Crystal record: MgSnN2O8 (C2/m)

This crystal was built from CaSnP2O8 (C2/m; itself a constructed crystal) by replacing Ca by Mg, then replacing P by N.

VASP relaxed the cell in HSE06, with PBE PAW potentials (N, O, Mg, Sn_d), a 520 eV cutoff, Gaussian smearing of 0.02 eV, 25% exact exchange screened at 0.2 1/Å, and energies, forces and stresses corrected to twice the k-points along each axis by r2SCAN's change. A copy was also relaxed with r2SCAN (VASP).

Computing times, on virtual CPUs of a shared Intel Xeon server
Method | k-points | One run
HSE06 (VASP) | 3×3×2 | not given
r2SCAN (VASP) | 6×6×4 | not given
SCAN (GPAW) | 6×6×4 | 6.4 min on 6 CPUs
r2SCAN-L (VASP) | 6×6×4 | not given
DD-PBE0 (VASP) | 3×3×2 | not given
RPA@r2SCAN (VASP) | n/a | not given
HSE06+BSE (VASP) | 6×6×4 | not given
One run is the wall time to compute the 12-atom cell from scratch, at fixed geometry with those k-points, plus any analysis of its bands, orbitals and charges, which differs between methods. One run of DD-PBE0 (VASP) leaves out the run for its permittivity. Semilocal runs correct the energies, forces and stresses of HSE06 (VASP) for a coarse k-mesh, and a single run's time leaves them out. The time of a method with +BSE in its name includes its semilocal bands and screening, but not the run whose gap it borrows. The RPA's time for a cell covers about twenty starts of its program, on the primitive cell and several k-meshes, which count as one run.

A machine-learned potential finds that this structure, once disturbed, distorts and gains at least 180 meV per atom. The HSE06 k-mesh is coarse, which can put its gap about 0.1 eV off.

{"space_group": "C2/m (No. 12)", "abc_angstrom": [7.529, 4.896, 6.579], "angles": [90, 90.36, 90], "sites": [["O", "4i", 0.2693, 0, 0.4414], ["O", "4i", 0.2533, 0, 0.0991], ["O", "8j", 0.4639, 0.2327, 0.2549], ["N", "4i", 0.3493, 0, 0.2577], ["Mg", "2a", 0, 0, 0], ["Sn", "2c", 0, 0, 0.5]]}

Property | HSE06 | r2SCAN
Band gap (eV) | 4.04 | 2.68
Formation energy (eV/atom) | −0.682 | −0.784
Volume per atom (Å³) | 10.10 | 10.16
Harmonic-mean electron mass (m_e) | n/a | 0.486

In HSE06 the gap is indirect; the valence edge is mainly O p; the conduction edge is mainly Sn s, O p and O s. The hybrid DD-PBE0 in the program VASP disagrees on the band gap, giving 5.12 eV. Excitons were added by the Bethe-Salpeter equation (HSE06+BSE, in VASP), on r2SCAN bands moved rigidly to the gap of HSE06. In tests, such excitons' binding energies lay 10 to 90% above those of published calculations. The ions are held still. In a polar crystal their screening weakens the real binding, at times severalfold if it is well under 1 eV. The equation's k-mesh and limited bands can put its refractive index 5% off, or 10% near the absorption edge. HSE06's gap is often 1 to 3 eV too narrow in a wide-gap crystal, and about 1 eV in a thin film, which puts the excitons too low by as much, and an index up to 15% too high. In HSE06+BSE, the lowest direct exciton's binding energy is 0.74 eV and the mean refractive index at 589 nm is 1.92. The binding energy counts from the smallest direct gap, and that exciton is dark or weak.

At 0 K, the machine-learned potential MACE-MPA-0+D3(BJ) finds it unstable, with imaginary vibration at the zone centre (down to 221i cm⁻¹). The RPA's numerical error is about 5 meV per atom in a crystal with a clear gap and 15 in one without, or at times three times that, so it doesn't resolve smaller differences. In RPA@r2SCAN (VASP), at the HSE06 geometry, this crystal's formation energy from the elements is −0.705 eV/atom.